Relaxed point defects in FeCo6Al5 (Cmmm)

Each is one defect in a periodic cell, named by the atoms that it adds and removes. Nearby atoms may have rearranged, and its site needn't be the most stable one. Unless it was free, the lattice is the bulk crystal's, which may come from another functional.

One Co vacancy (Al30Co35Fe6, net moment 1 μB), relaxed in r2SCAN:
71
Lattice="6.0574 6.0663 0 -6.0574 6.0663 0 0 12.1326 11.1779" pbc="T T T"
Fe 0 0.05 0.027
Al -1.964 2.015 0.028
Al 1.964 2.015 0.028
Al 0 4.013 0.02
Al 0 8.085 0.009
Co -2.039 4.079 1.395
Co 2.039 4.079 1.395
Co -4.025 6.048 1.384
Co 0 6.048 1.39
Co 4.025 6.048 1.384
Co -2.044 8.073 1.394
Co 2.044 8.073 1.394
Co 0 10.138 1.393
Al 0 3.99 2.771
Al -2.017 6.071 2.8
Al 2.017 6.071 2.8
Al -4.079 8.101 2.773
Al 0 8.102 2.787
Al 4.079 8.101 2.773
Al -2.014 10.095 2.798
Al 2.014 10.095 2.798
Al 0 12.188 2.751
Co 0 6.063 4.197
Co -2.023 8.075 4.192
Co 2.023 8.075 4.192
Co -4.046 10.117 4.181
Co 0 10.136 4.188
Co 4.046 10.117 4.181
Co -2.008 12.142 4.185
Co 2.008 12.142 4.185
Co 0 14.141 4.239
Al 0 8.09 5.582
Al -2.02 10.117 5.582
Al 2.02 10.117 5.582
Fe -4.037 12.132 5.582
Fe 0 12.135 5.588
Fe 4.037 12.132 5.582
Al -2.024 14.151 5.589
Al 2.024 14.151 5.589
Al 0 16.182 5.588
Co 0 10.123 6.982
Co -2.021 12.131 6.974
Co 2.021 12.131 6.974
Co -4.041 14.14 6.981
Co 0 14.14 6.984
Co 4.041 14.14 6.981
Co -2.02 16.191 6.981
Co 2.02 16.191 6.981
Co 0 18.201 6.974
Al 0 12.128 8.379
Al -2.024 14.166 8.382
Al 2.024 14.166 8.382
Al -4.037 16.165 8.388
Al 0 16.167 8.382
Al 4.037 16.165 8.388
Al -2.019 18.197 8.387
Al 2.019 18.197 8.387
Al 0 20.237 8.392
Co 0 14.132 9.752
Co -2.009 16.18 9.8
Co 2.009 16.18 9.8
Co -4.04 18.204 9.797
Co 0 18.193 9.797
Co 4.04 18.204 9.797
Co -2.027 20.206 9.793
Co 2.027 20.206 9.793
Co 0 22.271 9.796
Al -4.04 16.176 11.175
Al 4.04 16.176 11.175
Fe -2.017 18.203 11.174
Fe 2.017 18.203 11.174
